Relaxed structures from a DFT study of an O vacancy near the interface of amorphous Al2O3 on amorphous In3GaZn2O8

They can include metastable forms and reference structures, such as a clean host or a free molecule. Learned potentials proposed many of the starting structures, and made any amorphous part.

A reaction's end (Al52Ga10HIn30O157Zn20, charge +1), relaxed in r2SCAN:
270
Lattice="11 0 0 0 11 0 0 0 26.1985" pbc="T T T"
O 7.544 9.474 0.245
O 0.362 10.131 0.202
In 8.28 3.524 0.325
In 2.534 3.774 0.594
O 5.568 7.132 0.589
Zn 6.924 0.227 0.84
Zn 3.574 0.383 0.772
Ga 5.73 5.246 1.044
O 9.247 5.201 0.975
O 5.964 3.198 1.147
In 3.501 7.47 1.101
In 9.408 9.171 1.093
O 1.355 7.783 1.184
O 3.848 5.23 1.404
In 0.096 6.089 1.404
Zn 0.035 2.508 1.577
O 9.174 2.273 1.696
O 3.279 9.711 1.723
O 3.282 2.087 1.892
Zn 1.343 9.766 1.956
O 1.038 4.029 2.269
O 9.41 7.533 2.405
O 5.832 0.13 2.451
O 0.847 0.858 2.531
O 8.823 10.584 2.557
Zn 8.447 5.758 2.662
In 5.307 2.15 2.792
O 6.521 5.64 2.753
O 3.972 7.288 3.164
Ga 2.313 1.614 3.441
Zn 4.088 5.204 3.397
Ga 10.311 0.181 3.46
Zn 8.843 2.792 3.501
In 4.289 9.519 3.547
O 0.542 6.563 3.607
O 0.203 9.507 3.606
O 7.144 2.026 3.921
O 9.414 4.561 3.999
Ga 10.159 7.781 4.104
In 7.254 10.748 4.145
O 3.53 0.44 4.235
O 4.676 3.555 4.208
Zn 2.296 7.169 4.222
In 0.617 4.482 4.303
O 6.132 8.973 4.254
In 6.374 6.917 4.543
O 10.02 1.565 4.591
O 2.627 5.346 4.814
O 1.751 2.626 4.876
O 8.503 7.176 5.009
O 2.908 8.767 5.157
Zn 1.144 9.55 5.339
In 6.306 2.935 5.613
O 8.802 10.226 5.588
O 6.815 5.041 5.696
O 10.811 8.162 5.88
Zn 4.287 0.609 5.987
O 6.324 0.589 5.954
In 8.923 5.058 6.039
In 3.13 3.936 6.158
O 0.066 4.878 6.301
O 5.135 6.957 6.27
In 9.139 1.115 6.454
Zn 1.178 1.624 6.5
O 4.507 2.451 6.634
O 8.124 3.014 6.759
In 8.836 8.457 6.811
O 1.258 10.688 6.848
Zn 0.343 6.614 7.024
In 3.825 8.277 7.037
Zn 5.827 5.509 7.335
O 4.299 10.329 7.481
O 10.633 1.908 7.555
O 9.328 6.491 7.646
O 2.09 2.916 7.704
O 1.742 7.814 7.821
In 6.422 10.84 7.937
O 7.128 8.826 7.954
O 4.144 4.793 8.127
Ga 0.897 9.528 8.194
O 8.323 0.619 8.372
In 3.947 2.657 8.713
O 10.148 9.233 8.783
O 5.892 1.753 8.91
In 7.735 2.816 8.857
O 6.798 4.876 8.96
In 0.353 3.064 9.073
Zn 8.633 5.634 9.239
O 4.283 8.12 9.211
In 3.895 10.225 9.583
O 9.421 3.881 9.686
Zn 2.199 7.483 9.72
In 6.504 8.223 9.833
O 1.806 9.707 9.828
O 3.205 1.126 9.953
In 9.275 0.111 10.128
In 4.833 5.247 10.11
O 5.935 10.249 10.188
Ga 10.101 8.093 10.312
O 10.818 1.415 10.413
O 1.828 3.761 10.363
O 8.438 7.261 10.369
O 0.456 6.914 10.548
Zn 1.457 0.499 10.655
O 4.608 3.282 10.756
Zn 5.912 1.643 10.91
O 7.915 1.674 10.874
O 3.127 6.344 10.995
O 5.905 6.684 11.169
O 9.852 9.558 11.495
Ga 2.964 2.819 11.599
In 9.217 2.943 11.842
In 1.36 5.33 11.789
In 4.215 7.827 12.045
Zn 7.786 6.419 12.081
O 2.096 1.323 12.318
O 10.854 3.954 12.402
O 7.926 4.569 12.542
O 5.264 1.308 12.72
O 5.975 8.718 12.782
O 2.837 4.144 12.86
Zn 5.668 10.524 12.924
O 9.993 1.401 13.312
Ga 9.906 9.002 13.275
O 8.597 7.663 13.394
In 2.413 9.579 13.416
Ga 0.816 1.468 13.611
O 0.608 8.398 13.717
O 0.844 5.721 13.925
O 3.986 6.928 13.961
Al 10.964 4.233 14.123
Ga 5.849 2.167 14.236
O 5.679 4.002 14.237
Al 7.553 4.268 14.248
Zn 3.932 4.811 14.194
H 4.917 7.047 14.207
O 7.675 2.462 14.457
O 1.329 10.955 14.533
In 7.126 8.538 14.596
O 6.475 10.523 14.723
O 0.914 2.898 14.756
O 9.407 9.929 14.816
O 9.427 4.531 14.945
Al 0.693 7.103 14.923
In 9.105 1.095 15.219
O 7.28 5.726 15.364
O 2.997 9.207 15.51
O 10.165 7.248 15.835
O 5.241 1.59 15.929
Al 8.971 5.932 15.962
Al 3.626 7.564 15.993
O 5.606 7.66 15.952
O 4.058 5.721 16.101
O 1.923 6.808 16.121
Al 1.841 10.446 16.198
Al 6.163 0.1 16.335
Al 9.752 8.963 16.297
O 2.957 3.474 16.37
Al 1.23 2.613 16.521
Al 5.794 5.806 16.454
O 8.066 8.49 16.623
O 10.376 2.045 16.705
Al 2.366 5.135 16.723
O 7.843 0.401 16.834
O 2.026 1.071 16.852
O 0.301 9.665 16.906
Al 4.513 2.869 16.974
O 0.606 4.301 17.067
O 5.771 4.131 17.259
O 5.474 9.839 17.375
Al 9.8 3.552 17.456
O 8.882 5.119 17.524
Al 6.544 8.277 17.497
O 8.069 2.849 17.899
O 3.817 7.761 17.882
O 6.627 6.412 17.985
O 2.602 10.2 18.147
Al 7.287 4.404 18.154
Al 7.928 1.199 18.399
O 4.198 1.976 18.443
Al 4.108 9.403 18.396
O 2.506 5.312 18.473
Al 0.829 9.601 18.648
Al 2.522 1.086 18.684
O 1.425 2.553 18.782
Al 2.695 6.955 18.99
Al 1.085 4.361 19.105
O 6.466 0.575 19.195
O 1.314 7.991 19.173
O 10.207 3.487 19.251
O 6.819 8.56 19.251
O 10.146 9.09 19.274
O 9.343 0.863 19.404
O 0.821 0.191 19.537
Al 10.898 1.831 19.543
O 0.017 5.748 19.493
Al 7.207 6.827 19.703
O 7.506 4.736 19.898
Al 10.655 7.441 19.938
Al 5.046 1.519 19.96
Al 9.424 5.047 20.029
O 8.909 6.822 20.07
O 4.531 9.351 20.166
Al 6.379 9.986 20.333
Al 9.471 10.33 20.292
O 3.344 0.834 20.388
O 3.437 6.785 20.567
O 5.883 2.832 20.939
O 1.837 4.302 20.894
O 5.925 6.396 20.871
O 7.969 10.209 21.112
O 0.447 1.89 21.274
Al 6.105 4.642 21.31
Al 4.826 7.758 21.332
O 5.548 0.356 21.417
Al 0.958 0.18 21.457
Al 3.776 10.454 21.519
Al 2.938 5.487 21.641
O 0.149 7.425 21.649
O 2.063 9.81 21.557
O 9.78 4.67 21.727
O 10.421 10.391 21.747
O 6.178 8.775 21.979
Al 1.379 3.085 22.089
O 4.357 4.564 22.193
Al 6.44 1.691 22.27
Al 1.697 8.154 22.415
Al 0.143 5.762 22.575
O 3.63 8.31 22.593
O 8.128 2.176 22.669
Al 7.569 9.527 22.691
O 7.158 4.798 22.815
O 1.923 6.319 22.809
Al 8.72 3.904 22.912
O 2.775 2.387 22.972
O 0.687 4.061 23.321
O 3.957 10.902 23.332
O 0.995 0.415 23.446
Al 4.129 3.393 23.505
O 9.004 8.88 23.498
Al 10.475 10.005 23.454
O 7.035 0.024 23.631
O 5.572 2.368 23.681
Al 2.628 0.867 23.892
O 0.752 8.804 23.885
O 10.078 5.936 23.977
O 5.023 6.44 24.018
Al 8.389 1.304 24.242
Al 6.556 5.739 24.221
Al 4.134 7.888 24.217
Al 5.385 10.773 24.385
Al 9.296 7.381 24.482
O 9.803 0.31 24.577
O 9.282 3.439 24.553
O 7.577 7.083 24.833
O 5.38 9.068 24.823
Al 10.976 4.056 24.916
O 3.994 3.401 25.279
Al 0.484 0.704 25.368
O 2.814 8.047 25.354
O 2.306 0.736 25.575
Al 5.661 2.588 25.599
O 6.564 4.581 25.558
O 7.428 1.767 25.66
Al 1.022 8.448 25.651
O 5.159 0.76 25.843
O 0.382 2.451 25.817
Al 6.557 8.183 25.82
O 10.259 7.832 25.879
O 1.028 5.039 25.968

A reaction's end (Al52Ga10HIn30O157Zn20, charge +1), relaxed in r2SCAN:
270
Lattice="11 0 0 0 11 0 0 0 26.1985" pbc="T T T"
O 0.332 10.073 0.21
O 7.539 9.474 0.252
In 8.252 3.508 0.383
In 2.57 3.753 0.635
O 5.558 7.166 0.637
Zn 6.905 0.235 0.768
Zn 3.595 0.34 0.759
O 9.243 5.162 1.017
Ga 5.747 5.276 1.042
O 5.99 3.201 1.14
In 3.479 7.449 1.092
In 9.402 9.11 1.066
O 1.326 7.741 1.159
O 3.871 5.215 1.427
In 0.097 6.04 1.401
Zn 0.069 2.436 1.596
O 9.206 2.221 1.688
O 3.294 9.67 1.723
O 3.321 2.038 1.908
Zn 1.36 9.714 1.944
O 1.075 3.963 2.275
O 5.86 0.103 2.424
O 9.469 7.489 2.402
O 0.894 0.803 2.534
O 8.888 10.503 2.583
Zn 8.483 5.716 2.713
In 5.358 2.123 2.769
O 6.548 5.623 2.761
O 3.966 7.261 3.159
Zn 4.15 5.178 3.426
Ga 10.373 0.115 3.463
Ga 2.357 1.556 3.457
Zn 8.909 2.737 3.501
In 4.324 9.458 3.537
O 0.599 6.502 3.604
O 0.275 9.453 3.637
O 7.2 1.986 3.893
O 9.477 4.501 4.017
Ga 10.235 7.736 4.101
In 7.307 10.702 4.096
O 4.724 3.502 4.21
O 6.181 8.927 4.225
O 3.512 0.338 4.267
In 0.69 4.431 4.311
Zn 2.335 7.112 4.252
O 10.076 1.5 4.587
In 6.465 6.886 4.555
O 1.811 2.573 4.902
O 2.697 5.291 4.857
O 8.586 7.135 5.009
O 2.964 8.706 5.196
Zn 1.216 9.516 5.371
In 6.345 2.878 5.583
O 8.802 10.191 5.643
O 6.905 4.978 5.676
O 6.313 0.523 5.859
O 10.896 8.102 5.888
Zn 4.295 0.528 6
In 9.003 4.97 6.06
In 3.171 3.871 6.222
O 0.15 4.838 6.302
O 5.23 6.892 6.265
In 9.239 1.074 6.468
Zn 1.232 1.581 6.534
O 4.569 2.366 6.647
O 8.118 2.918 6.782
In 8.95 8.396 6.821
O 1.271 10.65 6.896
Zn 0.43 6.559 7.044
In 3.89 8.183 7.035
Zn 5.899 5.416 7.306
O 10.665 2.053 7.487
O 4.421 10.238 7.526
O 9.387 6.408 7.656
O 2.181 2.787 7.783
In 6.55 10.758 7.771
O 1.828 7.741 7.855
O 7.223 8.772 7.945
O 4.212 4.685 8.086
Ga 0.985 9.459 8.239
O 8.408 0.54 8.381
In 4.041 2.476 8.73
O 10.23 9.131 8.773
In 7.757 2.708 8.88
O 5.959 1.519 8.98
O 6.843 4.821 8.956
O 4.46 7.97 9.136
In 0.429 2.962 9.153
Zn 8.736 5.503 9.242
In 4.054 10.045 9.641
O 9.449 3.755 9.732
In 6.58 7.916 9.7
Zn 2.252 7.476 9.8
O 1.942 9.568 9.858
O 3.386 0.933 10.009
In 4.818 5.187 10.058
In 9.319 0.075 10.181
O 0.001 1.203 10.304
Ga 10.139 8.035 10.318
O 1.861 3.786 10.411
O 8.509 7.13 10.365
O 6.107 9.908 10.445
O 0.5 6.874 10.582
O 4.638 3.221 10.718
Zn 1.648 0.366 10.76
O 7.943 1.625 10.893
Zn 5.933 1.58 11.014
O 3.212 6.347 11.02
O 6.011 6.498 11.224
H 6.078 9.599 11.417
O 9.831 9.494 11.483
Ga 3.016 2.882 11.651
In 9.165 2.951 11.91
In 1.38 5.356 11.859
Zn 7.891 6.363 12.129
O 2.109 1.433 12.331
O 10.816 4 12.407
In 4.463 7.278 12.445
O 7.903 4.531 12.596
O 5.195 1.284 12.751
O 2.962 4.266 12.847
O 5.812 8.824 12.75
O 9.978 1.414 13.265
Ga 9.864 9.011 13.285
Zn 4.857 10.469 13.305
O 8.501 7.72 13.383
In 2.417 9.525 13.534
Ga 0.8 1.478 13.594
O 0.559 8.425 13.703
O 0.811 5.719 13.97
O 3.27 7.422 14.029
Al 10.903 4.257 14.139
Ga 5.861 2.088 14.251
O 5.645 3.935 14.259
Al 7.489 4.247 14.298
O 7.677 2.438 14.444
Zn 3.804 4.51 14.466
In 7.02 8.645 14.554
O 1.179 10.987 14.572
O 0.903 2.934 14.718
O 6.225 10.567 14.747
O 9.307 9.959 14.791
Al 0.711 7.141 14.92
O 9.381 4.537 14.995
In 9.117 1.105 15.21
O 7.229 5.742 15.349
O 2.948 9.377 15.682
O 10.126 7.302 15.784
Al 8.917 6.003 15.947
Al 3.549 7.656 15.87
O 5.555 7.732 15.914
O 5.214 1.646 15.981
O 3.994 5.806 15.972
O 1.83 6.893 16.231
Al 1.735 10.552 16.224
O 2.963 3.563 16.28
Al 9.691 8.999 16.285
Al 6.097 0.144 16.39
Al 5.724 5.907 16.402
Al 1.18 2.665 16.483
O 8.005 8.523 16.593
O 10.346 2.101 16.668
Al 2.3 5.221 16.72
O 7.805 0.434 16.806
O 2.01 1.164 16.867
O 0.207 9.752 16.93
Al 4.491 2.934 16.992
O 0.594 4.338 17.031
O 5.698 4.232 17.237
Al 9.749 3.616 17.405
O 5.426 9.881 17.413
O 8.854 5.2 17.521
Al 6.481 8.322 17.482
O 8.009 2.926 17.823
O 3.788 7.785 17.862
O 6.581 6.468 17.956
Al 7.232 4.496 18.113
O 2.531 10.29 18.219
Al 7.887 1.277 18.358
Al 4.019 9.434 18.362
O 4.145 2.085 18.472
O 2.493 5.329 18.466
Al 2.49 1.161 18.708
Al 0.776 9.657 18.665
O 1.382 2.606 18.811
Al 2.651 6.994 18.958
O 6.416 0.661 19.144
Al 1.059 4.402 19.112
O 10.157 3.533 19.195
O 1.275 8.04 19.164
O 6.782 8.604 19.238
O 10.099 9.133 19.282
O 9.285 0.936 19.383
O 10.992 5.795 19.457
O 0.732 0.241 19.568
Al 10.845 1.892 19.558
Al 7.168 6.876 19.687
O 7.459 4.793 19.865
Al 10.616 7.484 19.92
Al 5.021 1.602 19.971
Al 9.386 5.086 19.97
O 8.875 6.858 20.048
O 4.481 9.407 20.145
Al 6.332 10.051 20.284
Al 9.438 10.4 20.271
O 3.299 0.924 20.406
O 3.379 6.829 20.552
O 1.796 4.35 20.909
O 5.885 6.449 20.863
O 5.872 2.89 20.959
O 7.923 10.265 21.068
O 0.398 1.939 21.291
Al 6.096 4.694 21.309
Al 4.778 7.819 21.293
O 5.527 0.422 21.379
Al 0.91 0.223 21.47
Al 3.745 10.528 21.482
O 9.797 4.67 21.641
Al 2.902 5.539 21.646
O 0.106 7.465 21.634
O 2.035 9.857 21.554
O 10.364 10.442 21.751
O 6.119 8.836 21.97
Al 1.342 3.127 22.096
O 4.324 4.621 22.206
Al 6.467 1.732 22.285
Al 1.66 8.186 22.393
Al 0.074 5.785 22.531
O 3.583 8.298 22.591
Al 7.518 9.601 22.65
O 8.133 2.307 22.68
O 7.145 4.881 22.82
O 1.847 6.338 22.813
O 2.735 2.44 23.006
Al 8.776 4.1 22.973
O 0.613 4.08 23.337
O 3.946 10.938 23.294
O 0.981 0.447 23.441
Al 10.404 10.01 23.438
Al 4.11 3.436 23.508
O 8.933 8.912 23.474
O 7.002 0.104 23.573
O 5.555 2.419 23.679
O 9.792 5.9 23.789
Al 2.618 0.886 23.883
O 0.705 8.83 23.868
O 4.959 6.442 24.11
Al 8.489 1.484 24.242
Al 6.512 5.772 24.233
Al 4.098 7.914 24.212
Al 5.376 10.806 24.339
Al 9.205 7.392 24.421
O 9.793 0.324 24.578
O 9.309 3.367 24.594
O 7.512 7.121 24.848
O 5.341 9.106 24.825
Al 0.035 3.871 24.961
O 3.985 3.407 25.294
O 2.777 8.049 25.35
Al 0.498 0.617 25.354
O 2.32 0.63 25.561
O 7.427 1.787 25.646
Al 5.662 2.603 25.577
O 6.571 4.608 25.568
Al 0.987 8.417 25.622
O 5.16 0.774 25.821
O 0.436 2.346 25.844
O 10.232 7.767 25.804
Al 6.508 8.217 25.827
O 1 4.961 25.973

A reaction's end (Al52Ga10HIn30O157Zn20, charge +1), relaxed in r2SCAN:
270
Lattice="11 0 0 0 11 0 0 0 26.1985" pbc="T T T"
O 0.367 10.13 0.21
In 8.303 3.5 0.315
O 7.529 9.451 0.263
In 2.539 3.752 0.598
O 5.575 7.115 0.615
Zn 6.883 0.199 0.83
Zn 3.565 0.373 0.77
Ga 5.741 5.226 1.047
O 9.272 5.175 0.99
In 3.498 7.444 1.095
In 9.393 9.145 1.115
O 5.969 3.177 1.153
O 1.349 7.774 1.196
O 3.859 5.203 1.417
In 0.112 6.073 1.434
Zn 0.042 2.5 1.576
O 9.18 2.253 1.708
O 3.285 9.696 1.72
O 3.296 2.064 1.917
Zn 1.349 9.75 1.954
O 1.05 4.013 2.287
O 9.428 7.513 2.444
O 5.833 0.105 2.472
O 0.86 0.846 2.539
O 8.84 10.548 2.593
Zn 8.476 5.721 2.672
In 5.327 2.135 2.802
O 6.547 5.61 2.757
O 3.971 7.267 3.158
Zn 4.101 5.176 3.404
Ga 10.336 0.164 3.458
Ga 2.33 1.579 3.463
Zn 8.852 2.758 3.516
In 4.315 9.491 3.531
O 0.229 9.492 3.639
O 0.552 6.546 3.658
O 7.155 1.984 3.941
O 9.437 4.525 4.017
O 4.694 3.531 4.233
Zn 2.319 7.141 4.239
Ga 10.177 7.776 4.15
In 7.276 10.712 4.17
O 3.516 0.381 4.27
In 0.638 4.445 4.321
O 6.153 8.936 4.253
In 6.424 6.882 4.53
O 10.024 1.522 4.611
O 2.644 5.314 4.83
O 1.767 2.579 4.91
O 8.538 7.152 5.056
O 2.952 8.729 5.177
Zn 1.205 9.545 5.335
In 6.332 2.874 5.644
O 6.848 4.985 5.69
O 8.792 10.164 5.651
O 10.851 8.168 5.948
Zn 4.312 0.54 6.011
O 6.338 0.527 5.982
In 8.944 4.999 6.058
In 3.167 3.894 6.16
O 0.088 4.812 6.327
O 5.2 6.933 6.257
In 9.186 1.061 6.482
Zn 1.236 1.572 6.56
O 4.52 2.393 6.641
O 8.164 2.956 6.774
In 8.818 8.407 6.886
O 1.348 10.619 6.904
Zn 0.357 6.564 6.997
In 3.924 8.275 7.025
Zn 5.851 5.472 7.311
O 4.338 10.286 7.53
O 10.686 1.819 7.614
O 2.115 2.917 7.733
O 9.362 6.44 7.662
O 1.805 7.724 7.846
In 6.457 10.756 7.972
O 4.174 4.766 8.12
Ga 0.879 9.382 8.129
O 7.165 8.74 8.15
O 8.36 0.551 8.383
In 3.977 2.565 8.714
O 10.167 9.148 8.776
O 5.929 1.701 8.918
In 7.772 2.745 8.876
O 6.84 4.794 8.915
In 0.378 3.096 9.071
Zn 8.625 5.6 9.238
O 4.309 8.082 9.224
Zn 2.493 7.109 9.555
O 9.445 3.866 9.672
In 3.934 10.122 9.675
O 3.148 0.98 9.791
O 1.682 9.739 9.905
In 9.322 0.096 10.143
In 4.987 5.098 10.08
In 6.541 8.246 10.127
O 5.971 10.287 10.2
Ga 10.139 8.049 10.329
O 1.809 3.857 10.4
O 8.527 7.175 10.436
O 10.813 1.464 10.456
H 1.42 9.03 10.528
O 0.683 7.109 10.615
Zn 1.498 0.672 10.706
O 4.59 3.175 10.733
Zn 5.975 1.402 10.919
O 7.964 1.641 10.864
O 3.299 6.223 11.012
O 6.083 6.442 11.227
O 9.887 9.539 11.484
Ga 2.978 2.987 11.653
In 9.287 2.905 11.832
In 1.387 5.44 11.879
Zn 7.988 6.298 12.158
O 2.145 1.492 12.332
O 10.84 4.064 12.393
In 4.511 7.162 12.459
O 7.957 4.465 12.572
O 5.965 8.657 12.595
O 5.265 1.217 12.693
O 2.938 4.318 12.89
Zn 5.093 10.349 13.034
O 10.039 1.441 13.311
Ga 9.937 9.024 13.29
O 8.613 7.684 13.39
In 2.545 9.526 13.534
Ga 0.861 1.48 13.631
O 0.631 8.442 13.722
O 0.815 5.74 13.98
O 3.333 7.41 14.032
Al 10.929 4.258 14.129
Ga 5.872 2.058 14.185
O 5.664 3.907 14.212
Al 7.528 4.201 14.274
O 7.678 2.402 14.47
Zn 3.831 4.471 14.489
In 7.063 8.537 14.517
O 1.289 10.979 14.557
O 0.936 2.95 14.739
O 6.262 10.446 14.674
O 9.371 9.957 14.798
Al 0.746 7.153 14.94
O 9.405 4.513 14.979
In 9.138 1.096 15.215
O 7.258 5.717 15.32
O 2.996 9.348 15.684
O 10.161 7.278 15.805
O 5.223 1.584 15.916
Al 8.95 5.969 15.936
Al 3.594 7.628 15.878
O 5.592 7.691 15.909
O 4.03 5.775 15.985
O 1.874 6.869 16.237
Al 1.781 10.522 16.224
Al 6.113 0.074 16.297
O 2.997 3.533 16.291
Al 9.721 8.978 16.282
Al 5.764 5.866 16.396
Al 1.201 2.647 16.503
O 8.035 8.493 16.58
O 10.372 2.081 16.687
Al 2.339 5.196 16.732
O 7.8 0.402 16.785
O 2.025 1.138 16.873
O 0.244 9.726 16.928
Al 4.533 2.871 16.963
O 0.624 4.316 17.072
O 5.741 4.177 17.213
Al 9.769 3.582 17.44
O 5.46 9.857 17.392
O 8.87 5.157 17.505
Al 6.513 8.297 17.469
O 8.034 2.878 17.852
O 3.829 7.765 17.865
O 6.61 6.428 17.953
Al 7.261 4.452 18.116
O 2.562 10.258 18.216
Al 7.896 1.218 18.351
O 4.181 2.026 18.446
Al 4.061 9.416 18.359
O 2.523 5.31 18.477
Al 2.511 1.125 18.706
Al 0.804 9.625 18.665
O 1.404 2.575 18.819
Al 2.687 6.976 18.956
Al 1.087 4.377 19.115
O 6.448 0.605 19.182
O 10.17 3.503 19.236
O 1.299 8.006 19.165
O 6.811 8.574 19.23
O 10.128 9.101 19.293
O 9.305 0.887 19.378
O 0.01 5.754 19.501
O 0.762 0.211 19.572
Al 10.865 1.855 19.558
Al 7.194 6.845 19.679
O 7.484 4.755 19.871
Al 10.645 7.453 19.936
Al 5.038 1.547 19.953
Al 9.406 5.058 20.028
O 8.896 6.83 20.065
O 4.513 9.379 20.149
Al 6.362 10.005 20.302
Al 9.459 10.361 20.284
O 3.333 0.881 20.399
O 3.416 6.805 20.547
O 5.878 2.856 20.934
O 1.829 4.317 20.899
O 5.91 6.416 20.853
O 7.95 10.219 21.096
O 0.412 1.916 21.296
Al 6.096 4.667 21.295
Al 4.804 7.785 21.294
O 5.54 0.378 21.411
Al 0.926 0.2 21.475
Al 3.764 10.487 21.502
Al 2.934 5.508 21.63
O 0.14 7.438 21.649
O 2.051 9.837 21.567
O 9.76 4.68 21.734
O 10.388 10.413 21.763
O 6.155 8.783 21.966
Al 1.374 3.099 22.093
O 4.35 4.582 22.191
Al 6.423 1.718 22.255
Al 1.691 8.166 22.409
Al 0.143 5.773 22.57
O 3.621 8.299 22.59
O 8.115 2.16 22.69
Al 7.558 9.512 22.663
O 7.147 4.795 22.808
O 1.92 6.331 22.803
Al 8.707 3.89 22.914
O 2.771 2.399 22.976
O 0.689 4.078 23.324
O 3.946 10.904 23.328
O 0.983 0.429 23.459
Al 4.124 3.408 23.506
O 8.988 8.867 23.489
Al 10.455 9.993 23.458
O 7.024 10.985 23.642
O 5.566 2.375 23.68
Al 2.622 0.877 23.894
O 0.744 8.809 23.889
O 10.119 5.96 23.997
O 5.009 6.413 24.07
Al 8.344 1.229 24.234
Al 6.552 5.721 24.228
Al 4.116 7.864 24.211
Al 5.368 10.746 24.378
Al 9.291 7.381 24.486
O 9.788 0.29 24.587
O 9.279 3.501 24.56
O 7.574 7.065 24.838
O 5.359 9.046 24.831
Al 10.972 4.098 24.916
O 3.996 3.395 25.285
Al 0.475 0.709 25.364
O 2.8 8.031 25.359
O 2.303 0.756 25.58
Al 5.665 2.582 25.597
O 6.572 4.56 25.566
O 7.427 1.75 25.657
Al 1.011 8.445 25.655
O 5.157 0.742 25.839
O 0.364 2.46 25.816
Al 6.544 8.162 25.82
O 10.244 7.841 25.889
O 1.044 5.039 25.99
